Relaxed structures: Fm-3m LiBr(100) on R3m MoS2(0001)

3 cells of LiBr(100) on 5 of MoS2(0001), with [001] along [10-10]; the film is strained by +1.1% and −2.7% in the plane and +0.8% along its normal. The learned potential PET-MAD placed the film on the substrate, for up to three pairs of terminations. DFT then relaxed up to 6 Å on each side of the interface, with the rest of the substrate held and the rest of the film rigid, and the same atoms of each slab alone.

The interface (21 Br, 21 Li, 20 Mo and 40 S atoms), relaxed in r2SCAN+rVV10:
102
Lattice="0 5.5037 0 -7.9439 -2.7519 0 0 0 56" pbc="T T F"
S -6.357 -1.825 7.313
S -4.768 0.927 7.313
S -1.591 0.926 7.313
S -3.18 3.678 7.313
S -0.002 3.678 7.313
Mo -6.358 0.008 8.867
Mo -3.18 0.008 8.867
Mo -0.003 0.009 8.867
Mo -4.769 2.76 8.867
Mo -1.591 2.76 8.867
S -6.357 -1.824 10.421
S -4.768 0.927 10.421
S -1.591 0.928 10.421
S -3.179 3.679 10.421
S -0.002 3.679 10.421
S -6.355 0 13.456
S -3.178 0 13.456
S 0 0 13.456
S -4.766 2.752 13.456
S -1.589 2.752 13.456
Mo -4.766 -0.917 15.01
Mo -6.355 1.835 15.01
Mo -3.178 1.835 15.01
Mo 0 1.835 15.01
Mo -1.589 4.586 15.01
S -6.355 0 16.565
S -3.178 0 16.565
S 0 0 16.565
S -4.766 2.752 16.565
S -1.589 2.752 16.565
S -4.766 -0.917 19.659
S -6.355 1.835 19.659
S -3.178 1.835 19.659
S 0 1.835 19.659
S -1.589 4.586 19.659
Mo -6.355 -1.835 21.213
Mo -4.766 0.917 21.213
Mo -1.589 0.917 21.213
Mo -3.178 3.669 21.213
Mo 0 3.669 21.213
S -4.766 -0.917 22.768
S -6.355 1.835 22.768
S -3.178 1.835 22.768
S 0 1.835 22.768
S -1.589 4.586 22.768
S -6.35 -1.833 25.793
S -7.941 0.918 25.793
S -4.762 0.915 25.795
S -1.587 0.919 25.792
S -3.177 3.667 25.794
Mo -7.941 -2.747 27.345
Mo -6.352 0 27.349
Mo -1.587 2.752 27.348
Mo -3.174 -0.004 27.351
Mo -4.765 2.748 27.351
S -6.352 -1.831 28.904
S -7.942 0.93 28.901
S -4.761 0.911 28.905
S -1.586 0.921 28.903
S -3.179 3.664 28.905
Br -7.914 -0.448 32.233
Br -2.618 -0.423 32.223
Br -5.267 2.333 32.228
Li -5.272 -0.408 32.418
Li -7.924 2.331 32.42
Li -2.62 2.35 32.412
Li -7.91 -0.43 34.938
Li -2.615 -0.42 34.937
Li -5.259 2.34 34.929
Br -5.265 -0.424 34.993
Br -7.915 2.322 34.994
Br -2.618 2.328 34.993
Br -7.915 -0.42 37.7
Li -5.267 -0.42 37.7
Br -2.619 -0.42 37.7
Li -7.915 2.332 37.7
Br -5.267 2.332 37.7
Li -2.619 2.332 37.7
Li -7.915 -0.42 40.443
Br -5.267 -0.42 40.443
Li -2.619 -0.42 40.443
Br -7.915 2.332 40.443
Li -5.267 2.332 40.443
Br -2.619 2.332 40.443
Br -7.915 -0.42 43.186
Li -5.267 -0.42 43.186
Br -2.619 -0.42 43.186
Li -7.915 2.332 43.186
Br -5.267 2.332 43.186
Li -2.619 2.332 43.186
Br -5.269 -0.423 45.881
Br -7.917 2.329 45.881
Br -2.621 2.329 45.881
Li -7.911 -0.412 45.971
Li -2.615 -0.412 45.971
Li -5.263 2.34 45.971
Li -5.265 -0.416 48.447
Li -7.913 2.335 48.447
Li -2.617 2.335 48.447
Br -7.913 -0.422 48.687
Br -2.617 -0.422 48.687
Br -5.265 2.33 48.687

The strained slab of Fm-3m LiBr(100) alone (21 Br and 21 Li atoms), relaxed in r2SCAN+rVV10:
42
Lattice="0 5.5037 0 -7.9439 -2.7519 0 0 0 30.24" pbc="T T F"
Br -7.914 -0.422 6.876
Br -2.618 -0.422 6.876
Br -5.266 2.329 6.876
Li -5.268 -0.42 7.116
Li -7.916 2.332 7.116
Li -2.62 2.332 7.116
Li -7.915 -0.42 9.591
Li -2.619 -0.42 9.591
Li -5.267 2.332 9.591
Br -5.266 -0.421 9.682
Br -7.914 2.33 9.682
Br -2.618 2.33 9.682
Br -7.915 -0.42 12.377
Li -5.267 -0.42 12.377
Br -2.619 -0.42 12.377
Li -7.915 2.332 12.377
Br -5.267 2.332 12.377
Li -2.619 2.332 12.377
Li -7.915 -0.42 15.12
Br -5.267 -0.42 15.12
Li -2.619 -0.42 15.12
Br -7.915 2.332 15.12
Li -5.267 2.332 15.12
Br -2.619 2.332 15.12
Br -7.915 -0.42 17.863
Li -5.267 -0.42 17.863
Br -2.619 -0.42 17.863
Li -7.915 2.332 17.863
Br -5.267 2.332 17.863
Li -2.619 2.332 17.863
Li -7.911 -0.412 20.648
Br -5.269 -0.423 20.558
Li -2.615 -0.412 20.648
Br -7.917 2.329 20.558
Li -5.263 2.34 20.648
Br -2.621 2.329 20.558
Li -5.265 -0.416 23.124
Li -7.913 2.335 23.124
Li -2.617 2.335 23.124
Br -7.913 -0.422 23.364
Br -2.617 -0.422 23.364
Br -5.265 2.33 23.364
